Relaxed structures from a DFT study of F on O's site in amorphous In-Ga-Zn oxide (In:Ga:Zn = 2:2:1)

They can include metastable forms and reference structures, such as a clean host or a free molecule. Learned potentials proposed many of the starting structures, and made any amorphous part.

A periodic cell (Ga28In28O98Zn14), relaxed in r2SCAN:
168
Lattice="13.0333 0 0 0 13.0333 0 0 0 13.0333" pbc="T T T"
O 0.453 0.249 0.178
O 11.117 2.546 0.226
O 1.851 6.354 0.178
Zn 0.727 2.237 0.309
O 10.324 5.576 0.283
O 8.115 11.368 0.325
In 6.774 2.612 0.387
In 11.65 12.28 0.522
O 5.946 0.626 0.595
O 5.547 9.739 0.638
Zn 3.628 10.481 0.843
O 1.977 3.626 0.955
Zn 12.939 9.351 1.227
In 8.452 5.882 1.293
Ga 3.007 6.22 1.612
O 12.004 7.628 1.617
O 3.276 1.097 1.664
Ga 6.981 10.792 1.664
O 7.554 3.985 1.79
O 4.143 4.826 1.762
O 3.734 7.843 1.84
O 12.966 11.134 1.909
O 10.585 0.338 1.979
Ga 11.31 2.076 2.014
Ga 3.401 3.012 2.006
In 1.44 0.084 2.108
In 5.727 8.167 2.118
O 0.108 1.947 2.254
O 5.342 2.712 2.259
O 7.612 9.097 2.289
O 6.602 6.327 2.403
O 2.773 11.278 2.415
O 5.588 11.649 2.536
Ga 5.801 4.63 2.607
In 5.939 0.673 2.72
O 12.592 5.014 2.806
O 9.645 6.275 2.945
O 1.145 8.805 2.874
O 10.278 3.222 2.984
Ga 0.225 6.831 2.966
O 7.967 1.136 3.131
O 1.986 6.197 3.161
O 8.196 11.448 3.206
Zn 8.388 2.985 3.32
Zn 10.709 7.835 3.275
Ga 9.309 12.878 3.258
Ga 10.853 4.941 3.359
Ga 1.213 10.639 3.368
Zn 2.889 8.263 3.703
O 2.632 3.102 3.8
Zn 0.441 3.484 3.823
O 4.86 9.142 3.86
O 10.221 9.537 3.889
Ga 8.41 9.728 3.853
O 0.872 12.46 4.025
In 4.248 11.204 4.148
O 5.158 4.648 4.393
O 12.271 7.43 4.415
O 4.829 0.464 4.457
O 10.5 12.571 4.696
Zn 12.415 0.288 4.802
Zn 3.454 1.762 4.839
In 2.957 5.127 4.767
O 12.436 2.214 4.884
O 2.354 10.34 4.906
O 8.035 3.981 4.955
Zn 11.158 10.59 5.146
O 10.818 5.04 5.218
O 3.498 7.16 5.313
O 7.537 9.103 5.34
In 5.639 8.038 5.391
O 0.785 4.865 5.467
Ga 6.485 4.714 5.663
Ga 9.458 4.237 6.088
In 12.295 6.302 6.11
O 4.949 11.377 6.182
O 6.518 6.414 6.329
O 12.751 10.336 6.31
In 5.828 0.19 6.383
O 7.88 0.709 6.502
Ga 1.549 10.721 6.548
Ga 12.008 2.325 6.64
O 3.854 1.292 6.705
O 3.008 4.351 6.719
In 9.835 12.861 6.744
O 9.95 10.759 6.84
O 11.86 0.456 6.929
O 10.291 2.89 7.116
O 6.156 3.674 7.143
O 10.284 8.117 7.194
In 8.413 9.332 7.214
Ga 1.26 4.647 7.315
In 2.908 7.648 7.314
O 5.073 8.477 7.334
O 1.003 6.731 7.425
O 1.533 12.421 7.379
O 8.819 5.156 7.562
O 0.264 3.027 7.693
O 2.579 9.682 7.684
In 4.186 3.112 7.764
In 11.546 9.682 7.93
In 4.676 10.39 8.045
Ga 2.864 0.406 8.093
O 11.547 5.745 8.057
Ga 9.78 6.667 8.232
Ga 7.902 1.235 8.343
O 6.948 10.475 8.255
In 6.118 6.962 8.356
O 6.095 0.844 8.462
Zn 12.89 12.741 8.456
O 4.057 6.383 8.606
O 8.09 7.766 8.693
O 9.374 0.261 8.761
Ga 6.77 4.019 8.893
In 9.969 3.947 8.997
O 3.951 12.253 9.045
O 2.839 2.011 9.103
O 8.117 2.856 9.188
O 1.282 4.822 9.218
O 11.832 11.306 9.29
O 5.071 3.703 9.505
In 0.007 6.571 9.512
O 12.249 8.522 9.501
In 0.868 2.821 9.731
O 0.431 0.826 9.948
O 6.855 5.616 9.884
Ga 5.427 12.961 9.932
O 9.824 5.908 9.986
Ga 7.41 10.429 10.015
O 4.696 9.819 10.099
Zn 10.236 12.2 10.085
Ga 3.311 6.105 10.235
O 9.239 10.532 10.305
O 1.911 7.29 10.43
O 10.663 2.996 10.679
O 1.304 11.059 10.713
Zn 3.091 10.505 10.845
O 6.736 11.986 10.752
In 8.489 7.164 10.927
In 12.564 10.011 10.927
In 4.044 2.789 11.013
O 3.014 4.588 11.237
O 7.284 8.958 11.233
O 5.085 1.038 11.313
O 4.726 6.745 11.418
In 1.563 12.952 11.454
Ga 6.023 5.452 11.633
O 12.39 6.14 11.605
O 10.613 0.015 11.797
O 0.388 3.507 11.789
In 5.238 8.76 11.812
Ga 10.044 1.723 11.95
O 2.651 1.612 12.106
In 11.432 4.333 12.093
O 5.614 3.797 12.227
Ga 1.812 7.911 12.162
O 9.896 8.053 12.292
In 9.285 10.014 12.333
O 8.256 1.62 12.352
O 3.147 9.149 12.399
Zn 7.382 12.885 12.358
Ga 1.698 4.65 12.492
O 7.411 6.272 12.525
O 0.179 8.66 12.456
O 3.367 11.951 12.491
O 11.314 10.497 12.602
Ga 11.409 7.122 12.901
Ga 4.106 0.536 12.971

A periodic cell (FGa28In28O97Zn14, charge +1), relaxed in r2SCAN:
168
Lattice="13.0333 0 0 0 13.0333 0 0 0 13.0333" pbc="T T T"
O 0.435 0.283 0.169
O 11.191 2.536 0.229
O 1.861 6.313 0.162
Zn 0.559 2.278 0.332
O 10.322 5.578 0.287
O 8.123 11.365 0.304
In 6.805 2.621 0.365
In 11.646 12.27 0.526
O 5.962 0.656 0.568
O 5.549 9.714 0.64
Zn 3.627 10.464 0.823
O 1.938 3.569 0.963
In 8.441 5.882 1.29
Zn 12.993 9.34 1.269
Ga 3.003 6.208 1.604
O 12.039 7.606 1.625
Ga 7.001 10.775 1.639
O 3.301 1.069 1.674
O 4.119 4.798 1.747
O 7.536 3.982 1.79
O 3.735 7.821 1.877
O 12.959 11.152 1.903
O 10.544 0.332 1.965
Ga 11.272 2.062 2.036
Ga 3.383 2.983 2
In 1.429 0.112 2.076
In 5.729 8.16 2.126
O 0.069 1.927 2.291
O 5.328 2.701 2.296
O 7.615 9.083 2.285
O 6.587 6.316 2.409
O 2.752 11.293 2.365
O 5.592 11.667 2.455
Ga 5.779 4.621 2.6
In 5.928 0.682 2.694
O 12.548 4.947 2.797
O 9.636 6.276 2.939
O 1.154 8.878 2.936
O 10.23 3.208 2.982
Ga 0.178 6.727 2.959
O 1.956 6.185 3.138
O 7.938 1.118 3.176
O 8.18 11.435 3.2
Zn 8.348 2.971 3.328
Zn 10.71 7.831 3.264
Ga 9.294 12.865 3.264
Ga 10.81 4.919 3.371
Ga 1.213 10.691 3.385
Zn 2.86 8.251 3.693
O 2.621 3.067 3.801
Zn 0.422 3.456 3.835
Ga 8.41 9.717 3.849
O 4.869 9.187 3.865
O 10.219 9.527 3.89
In 4.218 11.222 3.985
O 0.887 12.501 4.013
O 5.132 4.658 4.387
O 12.267 7.398 4.395
O 4.824 0.351 4.473
In 2.937 5.12 4.746
O 10.506 12.556 4.689
Zn 12.412 0.301 4.79
Zn 3.429 1.708 4.813
O 12.399 2.219 4.896
O 2.433 10.472 4.924
O 8.019 3.983 4.953
Zn 11.174 10.578 5.133
O 10.79 5.035 5.227
O 3.487 7.171 5.288
O 7.517 9.116 5.338
In 5.628 8.029 5.372
O 0.769 4.872 5.451
Ga 6.467 4.717 5.647
Ga 9.435 4.224 6.1
In 12.259 6.307 6.114
F 5.075 11.407 6.219
O 6.492 6.411 6.326
O 12.779 10.341 6.295
In 5.878 0.378 6.362
O 7.927 0.741 6.486
Ga 1.565 10.762 6.551
O 3.898 1.315 6.681
Ga 12 2.327 6.656
O 2.994 4.381 6.704
In 9.869 12.843 6.741
O 9.96 10.742 6.834
O 11.879 0.455 6.931
O 10.28 2.884 7.13
O 6.165 3.643 7.113
O 10.312 8.098 7.178
In 8.419 9.327 7.202
Ga 1.243 4.666 7.298
In 2.889 7.648 7.291
O 5.069 8.498 7.313
O 0.978 6.747 7.41
O 1.557 12.453 7.38
O 8.796 5.152 7.572
O 0.256 3.05 7.698
O 2.61 9.702 7.661
In 4.18 3.169 7.755
In 11.564 9.679 7.922
Ga 2.891 0.427 8.085
O 11.537 5.716 8.07
Ga 9.763 6.672 8.229
In 4.668 10.329 8.164
Ga 7.967 1.259 8.345
O 6.915 10.459 8.256
O 6.156 0.863 8.44
In 6.114 6.971 8.351
Zn 12.904 12.757 8.467
O 4.049 6.404 8.589
O 8.089 7.777 8.665
O 9.401 0.24 8.751
Ga 6.806 4.033 8.856
O 4.044 12.256 8.931
In 10.005 3.971 9
O 2.868 2.022 9.076
O 8.147 2.873 9.195
O 1.319 4.846 9.201
O 11.855 11.307 9.276
O 5.102 3.726 9.485
In 0.001 6.575 9.512
O 12.266 8.531 9.499
In 0.892 2.847 9.725
O 0.459 0.853 9.938
O 6.868 5.628 9.866
Ga 5.488 12.95 9.89
O 9.823 5.929 9.986
Ga 7.436 10.414 10.007
Zn 10.259 12.183 10.086
Ga 3.285 6.08 10.207
O 4.676 9.836 10.182
O 9.264 10.503 10.279
O 1.906 7.288 10.423
O 10.681 3.01 10.685
O 1.309 11.091 10.72
O 6.792 11.988 10.725
In 8.49 7.161 10.943
In 12.583 10.015 10.929
Zn 3.069 10.498 10.945
In 4.094 2.77 10.984
O 3.031 4.553 11.214
O 7.282 8.944 11.217
O 5.12 1.007 11.27
O 4.714 6.721 11.392
In 1.562 12.988 11.464
Ga 6.022 5.44 11.603
O 12.377 6.167 11.595
O 10.634 0.015 11.787
O 0.392 3.523 11.768
In 5.246 8.712 11.832
Ga 10.086 1.727 11.947
O 2.712 1.608 12.091
In 11.439 4.357 12.09
O 5.629 3.785 12.211
Ga 1.797 7.878 12.161
O 9.882 8.049 12.326
In 9.302 10.014 12.319
Zn 7.408 12.896 12.341
O 8.3 1.623 12.364
O 3.142 9.105 12.431
Ga 1.745 4.594 12.496
O 7.391 6.269 12.524
O 0.188 8.668 12.477
O 3.372 11.946 12.494
O 11.318 10.502 12.58
Ga 4.127 0.532 12.947
Ga 11.412 7.133 12.908

A periodic cell (FGa28In28O97Zn14, charge +1), relaxed in HSE06:
168
Lattice="13.0333 0 0 0 13.0333 0 0 0 13.0333" pbc="T T T"
O 1.877 6.306 0.15
O 0.423 0.312 0.15
O 11.185 2.559 0.229
Zn 0.528 2.305 0.336
O 10.327 5.584 0.274
O 8.113 11.332 0.3
In 6.785 2.619 0.353
In 11.657 12.278 0.512
O 5.941 0.667 0.569
O 5.554 9.688 0.657
Zn 3.645 10.477 0.83
O 1.933 3.573 0.946
In 8.444 5.843 1.273
Zn 0.023 9.335 1.306
Ga 2.999 6.191 1.601
O 12.07 7.586 1.621
O 3.266 1.079 1.655
O 4.109 4.779 1.735
Ga 7.019 10.751 1.657
O 7.523 3.957 1.785
O 3.74 7.788 1.908
O 13.002 11.189 1.86
In 1.408 0.107 2.047
O 10.55 0.323 1.959
Ga 11.261 2.059 2.028
Ga 3.366 2.978 1.999
In 5.723 8.148 2.142
O 0.052 1.917 2.289
O 5.313 2.687 2.302
O 6.577 6.298 2.325
O 7.596 9.068 2.329
O 2.787 11.319 2.376
O 5.628 11.666 2.472
Ga 5.768 4.614 2.582
In 5.942 0.678 2.689
O 12.522 4.888 2.788
O 9.641 6.255 2.911
Ga 0.152 6.636 2.937
O 10.211 3.188 2.979
O 1.171 8.946 2.968
O 1.94 6.172 3.127
O 7.94 1.095 3.188
O 8.222 11.407 3.187
Zn 8.332 2.954 3.341
Zn 10.723 7.809 3.263
Ga 9.305 12.854 3.261
Ga 10.788 4.891 3.373
Ga 1.255 10.739 3.402
Zn 2.846 8.236 3.692
O 2.627 3.067 3.806
Zn 0.425 3.423 3.844
O 4.875 9.184 3.876
O 10.213 9.484 3.926
Ga 8.412 9.704 3.875
In 4.242 11.22 3.982
O 0.882 12.529 3.991
O 5.136 4.68 4.367
O 12.287 7.35 4.373
O 4.85 0.343 4.47
In 2.938 5.124 4.75
O 10.508 12.549 4.691
Zn 12.402 0.312 4.784
Zn 3.442 1.684 4.791
O 12.37 2.224 4.907
O 2.456 10.541 4.946
O 8.02 3.983 4.967
O 10.79 5.039 5.219
Zn 11.156 10.563 5.159
O 3.483 7.169 5.29
O 0.786 4.857 5.446
In 5.629 8.061 5.394
O 7.517 9.134 5.373
Ga 6.462 4.727 5.636
Ga 9.442 4.24 6.105
In 12.298 6.279 6.092
F 5.109 11.401 6.23
O 6.479 6.421 6.308
O 12.784 10.331 6.317
In 5.884 0.362 6.361
O 7.926 0.723 6.484
Ga 1.57 10.753 6.568
O 3.903 1.298 6.67
Ga 11.993 2.333 6.668
O 3.002 4.397 6.709
In 9.87 12.841 6.74
O 9.955 10.761 6.849
O 11.864 0.468 6.939
O 6.129 3.658 7.097
O 10.293 2.927 7.158
O 10.269 8.168 7.234
In 8.411 9.349 7.236
Ga 1.253 4.669 7.304
In 2.906 7.635 7.293
O 5.076 8.496 7.327
O 1.015 6.729 7.396
O 1.555 12.438 7.404
O 8.811 5.178 7.561
O 0.273 3.047 7.678
In 4.154 3.144 7.733
O 2.627 9.682 7.652
In 11.566 9.698 7.942
O 11.553 5.802 8.034
Ga 2.898 0.412 8.076
Ga 9.776 6.688 8.218
In 4.667 10.315 8.186
Ga 7.964 1.24 8.336
In 6.13 6.959 8.334
O 6.907 10.45 8.284
O 6.162 0.838 8.429
Zn 12.898 12.765 8.473
O 4.065 6.427 8.611
O 9.404 0.243 8.743
O 8.069 7.775 8.686
Ga 6.756 4.002 8.843
O 4.055 12.251 8.92
In 9.935 3.979 9.017
O 2.847 2.008 9.053
O 8.115 2.865 9.162
O 1.266 4.84 9.202
O 11.853 11.31 9.292
O 5.069 3.673 9.458
In 0.013 6.593 9.5
O 12.32 8.556 9.494
In 0.883 2.849 9.707
O 6.839 5.592 9.832
O 0.432 0.876 9.947
Ga 5.486 12.952 9.89
O 9.818 5.937 9.966
Ga 7.418 10.414 10.035
Zn 10.255 12.191 10.095
Ga 3.325 6.11 10.236
O 4.674 9.851 10.204
O 9.243 10.518 10.293
O 1.918 7.279 10.437
O 10.622 3.047 10.705
O 1.313 11.12 10.732
O 6.781 11.994 10.735
In 8.507 7.181 10.932
In 12.61 10.023 10.934
In 4.085 2.769 10.979
Zn 3.073 10.521 10.985
O 3.036 4.558 11.192
O 7.273 8.934 11.225
O 5.102 1.007 11.264
O 4.747 6.725 11.416
In 1.541 13.015 11.457
Ga 6.051 5.435 11.587
O 12.362 6.187 11.581
O 10.621 0.039 11.797
O 0.383 3.54 11.755
In 5.246 8.722 11.839
Ga 10.07 1.745 11.964
O 2.711 1.61 12.068
In 11.44 4.375 12.074
O 5.636 3.782 12.187
Ga 1.8 7.881 12.166
O 9.894 8.066 12.313
In 9.323 10.026 12.313
O 8.288 1.623 12.386
O 3.151 9.1 12.443
Zn 7.4 12.886 12.36
Ga 1.753 4.59 12.475
O 7.452 6.218 12.479
O 0.214 8.696 12.492
O 11.323 10.533 12.545
O 3.362 11.956 12.508
Ga 4.11 0.542 12.943
Ga 11.409 7.136 12.908

A periodic cell (Ga28In28O98Zn14), relaxed in HSE06:
168
Lattice="13.0333 0 0 0 13.0333 0 0 0 13.0333" pbc="T T T"
O 0.441 0.277 0.169
O 11.134 2.563 0.229
O 1.872 6.34 0.16
Zn 0.664 2.268 0.324
O 10.325 5.575 0.274
O 8.106 11.335 0.322
In 6.752 2.609 0.38
In 11.659 12.282 0.514
O 5.927 0.634 0.597
O 5.552 9.712 0.65
Zn 3.646 10.489 0.849
O 1.968 3.617 0.941
In 8.449 5.845 1.275
Zn 13.001 9.341 1.255
Ga 3 6.208 1.61
O 12.027 7.615 1.611
O 3.245 1.1 1.651
Ga 6.994 10.768 1.679
O 7.539 3.963 1.789
O 4.124 4.809 1.755
O 3.736 7.817 1.866
O 13.003 11.159 1.871
O 10.586 0.33 1.974
Ga 11.296 2.072 2.014
Ga 3.383 3.004 2.006
In 1.426 0.079 2.084
In 5.719 8.157 2.13
O 0.088 1.939 2.265
O 5.327 2.7 2.252
O 6.587 6.311 2.319
O 7.59 9.082 2.332
O 2.801 11.295 2.428
Ga 5.786 4.624 2.587
O 5.618 11.645 2.555
In 5.949 0.667 2.716
O 12.571 4.983 2.807
O 9.645 6.261 2.915
O 1.151 8.848 2.901
O 10.261 3.211 2.98
Ga 0.204 6.774 2.956
O 7.966 1.116 3.146
O 1.97 6.189 3.152
O 8.23 11.424 3.193
Zn 8.373 2.97 3.333
Zn 10.713 7.819 3.272
Ga 9.316 12.867 3.259
Ga 10.834 4.925 3.36
Ga 1.245 10.67 3.377
Zn 2.88 8.253 3.704
O 2.64 3.103 3.806
Zn 0.436 3.467 3.838
O 4.864 9.133 3.872
O 10.21 9.502 3.922
Ga 8.408 9.718 3.877
O 0.862 12.478 4.001
In 4.269 11.198 4.154
O 5.165 4.667 4.373
O 12.28 7.401 4.402
O 4.855 0.458 4.456
O 10.502 12.564 4.699
Zn 12.409 0.302 4.795
Zn 3.465 1.739 4.82
In 2.955 5.131 4.768
O 12.41 2.221 4.9
O 2.368 10.39 4.922
O 8.041 3.979 4.972
O 10.814 5.052 5.212
Zn 11.142 10.575 5.17
O 3.494 7.155 5.313
In 5.642 8.063 5.41
O 7.535 9.117 5.372
O 0.797 4.859 5.464
Ga 6.481 4.72 5.65
Ga 9.467 4.252 6.096
In 12.326 6.286 6.092
O 4.969 11.369 6.185
O 6.504 6.419 6.313
O 12.752 10.322 6.332
In 5.836 0.174 6.381
O 7.884 0.684 6.499
Ga 1.55 10.712 6.562
O 3.858 1.279 6.695
Ga 12.005 2.331 6.658
O 3.011 4.367 6.719
In 9.842 12.855 6.746
O 11.848 0.469 6.94
O 9.947 10.774 6.855
O 10.31 2.935 7.149
O 6.122 3.684 7.122
O 10.245 8.179 7.25
In 8.405 9.353 7.245
Ga 1.268 4.656 7.32
In 2.924 7.638 7.313
O 5.08 8.475 7.344
O 1.038 6.715 7.413
O 1.532 12.408 7.397
O 8.831 5.178 7.556
O 0.284 3.028 7.678
In 4.159 3.095 7.739
O 2.596 9.665 7.671
O 11.566 5.834 8.026
In 11.546 9.7 7.951
Ga 2.872 0.393 8.082
In 4.677 10.382 8.054
Ga 9.79 6.681 8.223
Ga 7.903 1.211 8.332
In 6.13 6.951 8.341
O 6.942 10.47 8.277
O 6.106 0.815 8.45
Zn 12.889 12.751 8.466
O 4.071 6.402 8.621
O 8.068 7.763 8.712
O 9.381 0.264 8.754
Ga 6.727 3.99 8.871
In 9.9 3.952 9.02
O 3.966 12.252 9.03
O 2.821 1.998 9.08
O 8.086 2.845 9.155
O 1.236 4.821 9.219
O 11.833 11.31 9.306
O 5.045 3.649 9.475
In 0.018 6.591 9.502
O 12.303 8.551 9.498
In 0.869 2.826 9.714
O 6.828 5.58 9.848
Ga 5.431 12.959 9.929
O 0.407 0.854 9.959
O 9.816 5.914 9.967
Ga 7.391 10.427 10.038
O 4.704 9.843 10.116
Zn 10.234 12.206 10.097
Ga 3.342 6.123 10.252
O 9.219 10.544 10.316
O 1.923 7.278 10.439
O 10.602 3.033 10.706
O 1.314 11.098 10.723
O 6.735 11.993 10.759
In 8.502 7.181 10.917
In 12.599 10.024 10.931
Zn 3.105 10.539 10.889
In 4.046 2.781 11.003
O 3.024 4.583 11.211
O 7.276 8.948 11.237
O 5.078 1.033 11.306
O 4.755 6.745 11.429
In 1.542 12.985 11.454
Ga 6.049 5.443 11.61
O 12.367 6.166 11.592
O 10.603 0.037 11.811
O 0.383 3.526 11.776
In 5.239 8.764 11.811
Ga 10.035 1.74 11.975
O 2.662 1.613 12.084
In 11.436 4.351 12.08
O 5.623 3.791 12.203
Ga 1.822 7.91 12.161
O 9.898 8.067 12.288
In 9.306 10.025 12.323
O 8.252 1.619 12.39
O 3.161 9.142 12.404
Zn 7.377 12.877 12.377
Ga 1.72 4.635 12.475
O 7.464 6.221 12.479
O 0.215 8.692 12.465
O 3.358 11.958 12.504
O 11.319 10.525 12.566
Ga 11.396 7.121 12.905
Ga 4.092 0.543 12.966

A periodic cell (FGa28In28O97Zn14, charge -1), relaxed in r2SCAN:
168
Lattice="13.0333 0 0 0 13.0333 0 0 0 13.0333" pbc="T T T"
O 10.255 5.495 0.238
O 1.869 6.333 0.15
O 11.127 2.514 0.282
O 8.079 11.355 0.302
O 0.591 0.132 0.354
Zn 0.914 2.155 0.364
In 6.773 2.543 0.499
O 5.515 9.768 0.627
In 11.731 12.236 0.628
O 5.912 0.594 0.671
Zn 3.57 10.443 0.744
O 2.01 3.691 0.963
Zn 12.769 9.251 1.138
In 8.437 5.872 1.304
O 3.277 1.261 1.411
Ga 3.01 6.18 1.597
O 11.929 7.529 1.585
O 4.221 4.84 1.721
Ga 6.963 10.839 1.681
O 7.543 3.989 1.836
O 3.725 7.815 1.804
O 10.64 0.339 2.041
Ga 3.447 3.074 2.004
Ga 11.386 2.063 2.057
In 5.703 8.183 2.095
O 12.593 10.864 2.065
O 2.578 11.132 2.244
In 1.77 0.167 2.342
O 0.19 1.977 2.289
O 7.573 9.119 2.279
O 5.346 2.704 2.369
O 6.618 6.364 2.44
Ga 5.835 4.655 2.648
O 5.58 11.649 2.616
O 12.592 5.014 2.816
O 1.106 8.67 2.789
O 9.643 6.239 2.948
In 5.748 0.673 2.955
O 10.309 3.189 3.022
Ga 0.24 6.833 2.951
O 7.936 1.127 3.062
O 2.006 6.144 3.155
O 8.232 11.439 3.171
Zn 8.41 2.945 3.347
Zn 10.705 7.798 3.3
Ga 1.019 10.542 3.253
Ga 9.299 12.902 3.264
Ga 10.857 4.919 3.383
Zn 2.847 8.23 3.672
O 3.652 0.204 3.82
O 2.623 3.167 3.779
Zn 0.478 3.494 3.792
O 4.795 9.139 3.842
Ga 8.383 9.726 3.841
O 0.738 12.359 3.946
O 10.169 9.458 3.971
In 4.022 11.156 3.983
O 5.192 4.711 4.417
O 12.283 7.406 4.418
Zn 12.362 0.3 4.718
O 10.488 12.556 4.716
In 2.971 5.122 4.789
O 2.22 10.252 4.8
Zn 3.171 1.689 4.873
O 12.495 2.207 4.897
O 8.087 3.978 4.973
Zn 11.137 10.611 5.115
O 10.822 5.043 5.239
O 3.485 7.163 5.311
O 7.473 9.137 5.326
In 5.609 8.017 5.351
O 0.806 4.846 5.506
Ga 6.542 4.738 5.666
In 6.214 0.673 5.993
Ga 9.504 4.192 6.135
In 12.322 6.28 6.117
F 4.804 11.362 6.074
O 6.535 6.439 6.333
O 12.725 10.327 6.299
Ga 1.522 10.711 6.476
O 8.258 1.006 6.563
O 3.846 1.328 6.607
Ga 12.108 2.307 6.666
O 3.067 4.416 6.766
In 9.951 12.859 6.838
O 9.943 10.756 6.859
O 11.944 0.446 6.95
O 6.221 3.672 7.127
O 10.44 2.953 7.202
O 10.27 8.107 7.173
In 8.404 9.326 7.176
Ga 1.302 4.622 7.344
In 2.902 7.661 7.308
O 5.081 8.512 7.292
O 1.585 12.399 7.336
O 1.014 6.726 7.448
O 8.818 5.134 7.584
O 2.609 9.711 7.605
O 0.431 2.932 7.681
In 4.248 3.086 7.715
In 11.533 9.669 7.919
Ga 2.948 0.392 7.99
O 11.547 5.741 8.069
In 4.704 10.393 8.053
Ga 9.766 6.67 8.22
O 6.942 10.477 8.234
O 6.23 0.887 8.345
Ga 8.04 1.292 8.409
In 6.118 6.999 8.355
Zn 12.971 12.71 8.471
O 4.074 6.446 8.622
O 8.081 7.784 8.673
O 9.442 0.239 8.875
Ga 6.83 4.053 8.879
O 4.068 12.257 8.929
O 2.924 1.968 9.059
In 10.037 3.986 9.061
O 1.245 4.789 9.241
O 8.176 2.914 9.266
O 11.858 11.291 9.278
O 5.114 3.725 9.464
In 13.032 6.547 9.525
O 12.245 8.5 9.484
In 0.968 2.757 9.756
Ga 5.535 13.018 9.801
O 6.86 5.645 9.902
O 0.441 0.788 9.982
O 9.827 5.959 9.983
Ga 7.45 10.442 9.994
O 4.686 9.771 10.074
Ga 3.342 6.112 10.245
Zn 10.311 12.188 10.18
O 9.272 10.517 10.317
O 1.909 7.26 10.421
O 10.663 2.971 10.738
O 1.318 11.044 10.679
O 6.763 11.999 10.704
Zn 3.102 10.497 10.806
In 8.459 7.164 10.932
In 12.576 9.992 10.902
In 4.114 2.782 10.97
O 3.045 4.566 11.204
O 7.279 8.966 11.204
O 5.159 1.022 11.254
O 4.734 6.723 11.447
In 1.538 12.907 11.516
O 12.371 6.091 11.622
Ga 6.031 5.418 11.659
O 0.433 3.439 11.814
In 5.253 8.75 11.804
O 10.69 0 11.888
O 2.647 1.614 11.958
Ga 10.047 1.688 12.016
O 5.669 3.744 12.244
In 11.499 4.248 12.16
Ga 1.817 7.888 12.151
O 9.855 8.038 12.322
O 3.155 9.121 12.34
O 8.257 1.587 12.41
O 0.196 8.645 12.409
In 9.303 10.023 12.352
O 3.404 11.949 12.417
Zn 7.318 12.882 12.365
Ga 1.72 4.628 12.459
O 7.382 6.296 12.551
O 11.338 10.496 12.578
Ga 4.155 0.538 12.877
Ga 11.321 7.026 12.893
